Relaxed structures from a DFT study of these cases:
- tetrakis(ethylmethylamido)hafnium adsorbed on Si(100)-(2×1), with one H on each dimer atom
- the reaction Si-H* + Hf(NEtMe)4 → Si-Hf(NEtMe)3* + HNEtMe (Hf(NEtMe)4 = tetrakis(ethylmethylamido)hafnium) on Si(100)-(2×1), with one H on each dimer atom
- the reaction Si-H* + Hf(NEtMe)4 → Si-NEtMe* + HfH(NEtMe)3 (Hf(NEtMe)4 = tetrakis(ethylmethylamido)hafnium) on Si(100)-(2×1), with one H on each dimer atom
- the reaction Hf(NEtMe)4 → Hf(NEtMe)3* + NEtMe* (opening one of the surface's Si-Si bonds; Hf(NEtMe)4 = tetrakis(ethylmethylamido)hafnium) on Si(100)-(2×1), with one H on each dimer atom

They can include metastable forms and reference structures, such as a clean host or a free molecule. Learned potentials proposed many of the starting structures, and made any amorphous part.

A slab (C9H47HfN3Si56), relaxed in r2SCAN+rVV10 with the first 32 atoms held:
116
Lattice="10.8715 0 0 0 10.8715 0 0 0 32.5" pbc="T T F"
H 0.806 0.806 6.006
H 6.239 0.804 6
H 1.912 1.912 6.006
H 7.35 1.914 6
H 3.524 3.524 6.006
H 8.957 3.522 6
H 4.63 4.63 6.006
H 10.068 4.632 6
H 0.804 6.239 6
H 6.242 6.242 6.006
H 7.348 7.348 6.006
H 1.914 7.35 6
H 3.522 8.957 6
H 8.959 8.959 6.006
H 4.632 10.068 6
H 10.066 10.066 6.006
Si 0 0 6.928
Si 5.436 0 6.928
Si 2.718 2.718 6.928
Si 8.154 2.718 6.928
Si 0 5.436 6.928
Si 5.436 5.436 6.928
Si 2.718 8.154 6.928
Si 8.154 8.154 6.928
Si 4.077 1.359 8.287
Si 9.513 1.359 8.287
Si 1.359 4.077 8.287
Si 6.795 4.077 8.287
Si 4.077 6.795 8.287
Si 9.513 6.795 8.287
Si 1.359 9.513 8.287
Si 6.795 9.513 8.287
Si 8.136 0.021 9.643
Si 5.46 2.696 9.64
Si 10.849 2.739 9.648
Si 8.177 5.411 9.645
Si 2.69 5.466 9.64
Si 0.023 8.131 9.642
Si 5.41 8.177 9.646
Si 2.742 10.848 9.644
Si 1.357 1.35 10.922
Si 4.076 4.085 10.903
Si 6.797 6.797 10.917
Si 9.518 9.511 10.92
Si 6.8 1.361 11.075
Si 9.512 4.076 11.089
Si 1.355 6.798 11.086
Si 4.072 9.511 11.09
Si 2.718 2.728 12.213
Si 5.434 5.437 12.225
Si 8.161 8.151 12.232
Si 0.014 10.849 12.249
Si 5.449 0 12.473
Si 8.157 2.708 12.486
Si 10.859 5.449 12.488
Si 2.699 8.162 12.496
Si 9.589 1.257 13.723
Si 4.011 1.445 13.689
Si 1.432 4.007 13.707
Si 6.717 4.152 13.717
Si 4.145 6.724 13.712
Si 9.452 6.906 13.741
Si 6.89 9.446 13.719
Si 1.247 9.553 13.779
Si 2.226 0.519 14.897
Si 0.519 2.199 14.905
Si 4.927 3.224 14.932
Si 3.226 4.927 14.922
Si 7.634 5.961 14.909
Si 5.94 7.658 14.913
Si 8.703 10.319 14.953
Si 10.404 8.583 15.122
H 2.644 0.278 16.31
H 0.178 2.53 16.319
H 5.294 2.842 16.331
H 2.837 5.308 16.312
H 7.93 5.628 16.331
H 5.589 8.02 16.323
H 8.251 10.784 16.3
H 0.317 5.224 16.711
H 9.617 4.431 16.816
H 3.267 8.653 16.845
H 1.745 9.435 17.236
C 10.409 4.898 17.418
Hf 0.03 7.706 17.734
C 2.54 8.794 17.655
H 10.864 4.12 18.041
H 0.576 0.679 18.078
H 3.822 6.531 18.075
N 1.991 7.537 18.132
H 8.319 8.567 18.149
N 9.903 6.022 18.188
H 2.141 4.758 18.448
H 3.021 9.373 18.457
H 8.405 10.286 18.484
H 8.06 5.109 18.568
H 9.885 1.089 18.786
C 2.993 6.716 18.776
C 8.75 9.309 18.838
N 10.201 9.207 18.859
C 0.016 0.722 19.015
C 8.844 5.659 19.112
C 2.446 5.396 19.279
H 8.381 6.577 19.485
H 3.43 7.282 19.615
H 0.499 1.451 19.67
C 10.849 10.218 19.677
H 3.208 4.863 19.848
H 8.319 9.126 19.832
H 1.579 5.554 19.924
H 0.999 9.888 19.885
H 9.764 3.882 19.975
C 9.316 4.823 20.298
H 10.337 10.287 20.648
H 8.474 4.581 20.95
H 10.058 5.371 20.882

A slab (C3H31NSi56), relaxed in r2SCAN+rVV10 with the first 32 atoms held:
91
Lattice="10.8715 0 0 0 10.8715 0 0 0 32.5" pbc="T T F"
H 0.806 0.806 6.006
H 6.239 0.804 6
H 1.912 1.912 6.006
H 7.35 1.914 6
H 3.524 3.524 6.006
H 8.957 3.522 6
H 4.63 4.63 6.006
H 10.068 4.632 6
H 0.804 6.239 6
H 6.242 6.242 6.006
H 7.348 7.348 6.006
H 1.914 7.35 6
H 3.522 8.957 6
H 8.959 8.959 6.006
H 4.632 10.068 6
H 10.066 10.066 6.006
Si 0 0 6.928
Si 5.436 0 6.928
Si 2.718 2.718 6.928
Si 8.154 2.718 6.928
Si 0 5.436 6.928
Si 5.436 5.436 6.928
Si 2.718 8.154 6.928
Si 8.154 8.154 6.928
Si 4.077 1.359 8.287
Si 9.513 1.359 8.287
Si 1.359 4.077 8.287
Si 6.795 4.077 8.287
Si 4.077 6.795 8.287
Si 9.513 6.795 8.287
Si 1.359 9.513 8.287
Si 6.795 9.513 8.287
Si 8.13 0.024 9.645
Si 5.461 2.694 9.644
Si 10.848 2.74 9.644
Si 8.176 5.413 9.642
Si 2.696 5.459 9.644
Si 0.024 8.131 9.643
Si 5.413 8.178 9.643
Si 2.739 10.85 9.644
Si 1.354 1.355 10.921
Si 4.079 4.077 10.918
Si 6.795 6.796 10.917
Si 9.515 9.514 10.918
Si 6.797 1.361 11.087
Si 9.506 4.073 11.082
Si 1.359 6.795 11.083
Si 4.08 9.518 11.082
Si 10.865 0.001 12.243
Si 2.718 2.716 12.23
Si 5.438 5.436 12.234
Si 8.158 8.154 12.231
Si 5.44 0.001 12.488
Si 8.158 2.713 12.493
Si 10.868 5.431 12.475
Si 2.723 8.158 12.478
Si 9.573 1.265 13.745
Si 4 1.438 13.729
Si 1.43 3.999 13.714
Si 6.717 4.153 13.732
Si 4.156 6.726 13.719
Si 9.437 6.863 13.717
Si 6.879 9.437 13.727
Si 1.289 9.585 13.722
Si 2.208 0.507 14.944
Si 0.504 2.211 14.936
Si 4.906 3.246 14.94
Si 3.208 4.945 14.928
Si 7.647 5.945 14.946
Si 5.944 7.65 14.944
Si 10.387 8.634 14.937
Si 8.664 10.321 14.994
H 6.314 0.409 15.95
H 2.586 0.132 16.341
H 0.149 2.606 16.332
H 2.832 5.317 16.325
H 8.028 5.57 16.341
H 5.559 8.027 16.337
H 10.78 8.225 16.32
H 5.243 2.9 16.351
N 8.177 10.643 16.624
C 6.969 0.57 16.816
H 7.221 1.644 16.816
H 10.112 10.357 17.391
C 9.182 10.862 17.655
H 9.403 1.059 17.789
C 6.202 0.225 18.083
H 5.267 0.788 18.113
H 5.967 10.031 18.109
H 8.852 10.459 18.616
H 6.768 0.477 18.98

A molecule (C9H25HfN3), relaxed in r2SCAN+rVV10:
38
C9H25HfN3
H 0.896 0.931 -2.245
Hf 0.357 0.165 -0.623
C -1.287 2.823 -0.663
C -2.248 1.731 -0.22
N -1.616 0.426 -0.202
C -2.539 -0.608 0.22
H -0.926 2.646 -1.68
H -0.417 2.882 0.001
H -1.771 3.799 -0.646
H -2.641 1.972 0.781
H -3.121 1.718 -0.891
H -2.927 -0.413 1.231
H -2.045 -1.582 0.237
H -3.407 -0.677 -0.452
C -0.672 -1.968 -2.701
C 0.155 -2.711 -1.664
N 0.752 -1.824 -0.68
C 1.598 -2.556 0.241
H -0.057 -1.253 -3.254
H -1.501 -1.424 -2.242
H -1.101 -2.667 -3.42
H -0.476 -3.461 -1.158
H 0.948 -3.28 -2.173
H 2.032 -1.885 0.983
H 2.419 -3.066 -0.284
H 1.031 -3.329 0.78
C 0.018 1.263 2.764
C 1.43 1.348 2.216
N 1.526 0.87 0.855
C 2.897 0.828 0.371
H -0.009 1.604 3.8
H -0.349 0.235 2.73
H -0.67 1.881 2.184
H 2.106 0.758 2.856
H 1.792 2.387 2.278
H 3.528 0.174 0.99
H 3.359 1.823 0.341
H 2.936 0.44 -0.659

A slab (C3H31NSi56), relaxed in r2SCAN+rVV10 with the first 32 atoms held:
91
Lattice="10.8715 0 0 0 10.8715 0 0 0 32.5" pbc="T T F"
H 0.806 0.806 6.006
H 6.239 0.804 6
H 1.912 1.912 6.006
H 7.35 1.914 6
H 3.524 3.524 6.006
H 8.957 3.522 6
H 4.63 4.63 6.006
H 10.068 4.632 6
H 0.804 6.239 6
H 6.242 6.242 6.006
H 7.348 7.348 6.006
H 1.914 7.35 6
H 3.522 8.957 6
H 8.959 8.959 6.006
H 4.632 10.068 6
H 10.066 10.066 6.006
Si 0 0 6.928
Si 5.436 0 6.928
Si 2.718 2.718 6.928
Si 8.154 2.718 6.928
Si 0 5.436 6.928
Si 5.436 5.436 6.928
Si 2.718 8.154 6.928
Si 8.154 8.154 6.928
Si 4.077 1.359 8.287
Si 9.513 1.359 8.287
Si 1.359 4.077 8.287
Si 6.795 4.077 8.287
Si 4.077 6.795 8.287
Si 9.513 6.795 8.287
Si 1.359 9.513 8.287
Si 6.795 9.513 8.287
Si 8.131 0.024 9.645
Si 5.461 2.694 9.644
Si 10.848 2.74 9.644
Si 8.176 5.413 9.642
Si 2.696 5.459 9.643
Si 0.024 8.131 9.643
Si 5.413 8.178 9.643
Si 2.74 10.85 9.644
Si 1.354 1.355 10.92
Si 4.078 4.076 10.917
Si 6.795 6.796 10.917
Si 9.515 9.514 10.917
Si 6.797 1.361 11.087
Si 9.507 4.073 11.081
Si 1.36 6.795 11.082
Si 4.08 9.518 11.082
Si 10.865 0 12.242
Si 2.718 2.716 12.23
Si 5.438 5.435 12.233
Si 8.157 8.154 12.231
Si 5.44 0.001 12.489
Si 8.158 2.713 12.493
Si 10.868 5.43 12.474
Si 2.723 8.158 12.477
Si 9.574 1.265 13.745
Si 3.999 1.438 13.729
Si 1.43 3.999 13.714
Si 6.718 4.152 13.73
Si 4.156 6.726 13.718
Si 9.437 6.863 13.716
Si 6.88 9.437 13.728
Si 1.289 9.585 13.722
Si 2.208 0.508 14.944
Si 0.503 2.211 14.936
Si 4.906 3.247 14.94
Si 3.208 4.945 14.928
Si 7.648 5.945 14.944
Si 5.944 7.648 14.942
Si 10.387 8.634 14.936
Si 8.666 10.321 14.996
H 6.338 0.46 15.937
H 2.586 0.132 16.341
H 0.147 2.605 16.333
H 2.832 5.319 16.324
H 8.03 5.567 16.338
H 5.558 8.021 16.336
H 10.781 8.222 16.317
H 5.244 2.9 16.351
N 8.179 10.646 16.625
C 6.979 0.585 16.818
H 7.248 1.654 16.854
H 10.11 10.338 17.396
C 9.175 10.829 17.67
H 9.389 1.022 17.843
H 5.919 10.03 18.044
C 6.185 0.216 18.061
H 5.266 0.804 18.1
H 8.84 10.39 18.614
H 6.745 0.418 18.975

A slab (C12H56HfN4Si56), relaxed in r2SCAN+rVV10 with the first 32 atoms held:
129
Lattice="10.8715 0 0 0 10.8715 0 0 0 32.5" pbc="T T F"
H 0.806 0.806 6.005
H 6.239 0.804 6
H 1.912 1.912 6.005
H 7.35 1.914 6
H 3.524 3.524 6.005
H 8.957 3.522 6
H 4.63 4.63 6.005
H 10.068 4.632 6
H 0.804 6.239 6
H 6.242 6.242 6.005
H 7.348 7.348 6.005
H 1.914 7.35 6
H 3.522 8.957 6
H 8.959 8.959 6.005
H 4.632 10.068 6
H 10.066 10.066 6.005
Si 0 0 6.928
Si 5.436 0 6.928
Si 2.718 2.718 6.928
Si 8.154 2.718 6.928
Si 0 5.436 6.928
Si 5.436 5.436 6.928
Si 2.718 8.154 6.928
Si 8.154 8.154 6.928
Si 4.077 1.359 8.287
Si 9.513 1.359 8.287
Si 1.359 4.077 8.287
Si 6.795 4.077 8.287
Si 4.077 6.795 8.287
Si 9.513 6.795 8.287
Si 1.359 9.513 8.287
Si 6.795 9.513 8.287
Si 8.127 0.025 9.637
Si 0.001 2.734 9.638
Si 5.455 2.696 9.647
Si 8.15 5.424 9.645
Si 2.696 5.459 9.647
Si 0.033 8.122 9.639
Si 5.42 8.16 9.646
Si 2.735 10.869 9.65
Si 4.072 4.076 10.931
Si 9.515 9.508 10.892
Si 1.398 1.404 10.969
Si 9.52 4.082 11.022
Si 6.751 6.762 10.975
Si 4.077 9.508 11.047
Si 6.784 1.352 11.079
Si 1.371 6.795 11.091
Si 0.01 0 12.196
Si 8.155 8.15 12.211
Si 2.758 2.779 12.341
Si 5.365 5.398 12.334
Si 8.182 2.731 12.413
Si 10.86 5.413 12.441
Si 2.755 8.162 12.474
Si 5.408 10.851 12.461
Si 9.572 1.271 13.66
Si 6.777 4.126 13.711
Si 9.466 6.874 13.678
Si 6.867 9.427 13.693
Si 1.301 9.601 13.68
Si 4.033 1.419 13.78
Si 1.404 4.071 13.778
Si 4.083 6.715 13.825
Si 2.179 0.518 14.935
Si 0.458 2.213 14.886
Si 7.697 5.94 14.896
Si 5.975 7.626 14.92
Si 10.382 8.678 14.879
Si 8.668 10.352 14.891
H 6.764 1.358 14.972
Si 5.762 2.469 15.031
H 1.437 6.701 15.077
Si 2.487 5.616 15.227
H 2.486 0.131 16.347
H 10.868 2.525 16.274
H 8.103 5.565 16.283
H 5.712 8.005 16.34
H 10.777 8.36 16.278
H 8.323 10.701 16.303
H 5.237 4.853 16.564
N 5.629 2.803 16.722
H 5.909 0.782 17.125
H 2.013 2.998 17.131
C 5.613 4.132 17.296
H 3.445 9.085 17.352
H 8.133 1.978 17.451
H 6.607 4.475 17.611
H 9.418 6.644 17.637
C 5.99 1.738 17.652
H 3.298 2.065 17.86
Hf 2.083 5.42 18.019
H 4.46 6.907 17.977
C 2.399 2.642 18.101
H 5.044 9.313 18.074
C 7.387 1.88 18.243
H 4.946 4.166 18.166
H 0.008 7.468 18.18
H 10.597 3.311 18.29
H 9.165 4.315 18.265
N 0.096 5.368 18.31
C 4.023 8.985 18.274
C 10.225 6.617 18.378
H 5.256 1.701 18.471
H 1.64 1.96 18.514
C 10.164 4.221 18.713
H 7.637 1 18.842
C 4.008 7.541 18.759
H 7.458 2.755 18.891
N 2.678 3.762 18.982
H 3.596 9.659 19.02
N 2.677 7.03 19.061
H 9.779 6.771 19.371
H 4.654 7.441 19.648
H 1.76 8.723 19.962
H 4.137 2.786 20.12
C 10.052 4.062 20.225
C 2.042 7.687 20.183
C 3.199 3.349 20.264
H 9.43 3.201 20.48
H 1.135 7.151 20.468
H 2.497 2.64 20.732
H 0.172 3.909 20.656
H 9.609 4.944 20.693
H 4.164 5.217 20.764
H 2.711 7.702 21.055
C 3.448 4.517 21.198
H 2.523 5.064 21.392
H 3.844 4.164 22.151

A slab (C12H56HfN4Si56), relaxed in r2SCAN+rVV10 with the first 32 atoms held:
129
Lattice="10.8715 0 0 0 10.8715 0 0 0 32.5" pbc="T T F"
H 0.806 0.806 6.005
H 6.239 0.804 6
H 1.912 1.912 6.005
H 7.35 1.914 6
H 3.524 3.524 6.005
H 8.957 3.522 6
H 4.63 4.63 6.005
H 10.068 4.632 6
H 0.804 6.239 6
H 6.242 6.242 6.005
H 7.348 7.348 6.005
H 1.914 7.35 6
H 3.522 8.957 6
H 8.959 8.959 6.005
H 4.632 10.068 6
H 10.066 10.066 6.005
Si 0 0 6.928
Si 5.436 0 6.928
Si 2.718 2.718 6.928
Si 8.154 2.718 6.928
Si 0 5.436 6.928
Si 5.436 5.436 6.928
Si 2.718 8.154 6.928
Si 8.154 8.154 6.928
Si 4.077 1.359 8.287
Si 9.513 1.359 8.287
Si 1.359 4.077 8.287
Si 6.795 4.077 8.287
Si 4.077 6.795 8.287
Si 9.513 6.795 8.287
Si 1.359 9.513 8.287
Si 6.795 9.513 8.287
Si 8.13 0.023 9.643
Si 5.455 2.699 9.643
Si 10.85 2.742 9.644
Si 8.179 5.412 9.643
Si 2.693 5.458 9.646
Si 0.026 8.126 9.641
Si 5.413 8.177 9.643
Si 2.741 10.849 9.643
Si 1.362 1.362 10.919
Si 4.072 4.077 10.924
Si 6.797 6.795 10.915
Si 9.516 9.508 10.909
Si 6.793 1.365 11.079
Si 9.519 4.082 11.086
Si 1.355 6.79 11.089
Si 4.073 9.51 11.083
Si 2.714 2.718 12.248
Si 5.432 5.443 12.23
Si 8.163 8.149 12.227
Si 0.001 10.868 12.223
Si 5.432 0.005 12.473
Si 8.155 2.725 12.477
Si 0.001 5.434 12.505
Si 2.714 8.148 12.485
Si 9.588 1.282 13.706
Si 4.002 1.429 13.732
Si 6.719 4.16 13.715
Si 4.148 6.718 13.731
Si 9.431 6.874 13.745
Si 6.875 9.445 13.694
Si 1.278 9.586 13.72
Si 1.439 3.998 13.754
Si 2.212 0.492 14.946
Si 0.503 2.187 14.942
Si 4.946 3.219 14.938
Si 7.618 5.958 14.945
Si 5.937 7.677 14.922
Si 10.352 8.681 14.944
Si 8.648 10.377 14.927
Si 3.245 4.919 14.961
H 2.578 0.098 16.341
H 0.089 2.515 16.336
H 5.353 2.844 16.326
H 10.298 5.204 16.322
H 5.593 8.115 16.303
H 8.262 10.76 16.319
H 2.905 5.279 16.367
H 7.948 5.576 16.35
H 10.723 8.348 16.35
H 3.018 7.677 16.693
H 0.801 6.188 16.83
C 0.067 5.455 17.17
H 2.318 2.511 17.52
H 0.601 4.543 17.454
H 4.936 6.028 17.514
C 2.845 7.838 17.772
H 1.785 8.062 17.908
H 3.644 3.565 17.974
H 9.611 6.924 18.008
H 3.418 8.736 18.053
H 4.315 1.223 18.261
C 10.118 5.996 18.326
C 2.91 2.865 18.385
C 4.661 6.447 18.5
H 9.307 5.285 18.567
N 3.233 6.693 18.569
H 5.205 7.403 18.571
H 0.374 2.34 18.943
C 3.642 1.672 18.995
H 2.947 0.896 19.32
N 2.052 3.584 19.306
H 6.225 5.312 19.461
N 0.052 6.259 19.506
H 4.645 4.558 19.602
C 5.163 5.523 19.6
Hf 1.973 5.581 19.745
C 0.93 2.791 19.779
H 4.232 1.986 19.86
H 9.717 7.849 20.21
H 0.224 3.421 20.334
H 1.232 1.978 20.453
C 10.121 6.88 20.542
H 5.028 5.974 20.585
H 9.26 6.252 20.819
H 3.547 8.196 20.754
H 1.814 8.44 20.976
H 10.712 7.048 21.443
C 2.761 8.295 21.505
N 2.351 5.851 21.733
H 2.955 9.196 22.089
H 2.048 3.81 22.156
C 2.706 7.08 22.417
C 2.322 4.737 22.663
H 3.681 6.962 22.922
H 3.304 4.576 23.134
H 1.978 7.267 23.225
H 1.597 4.907 23.473
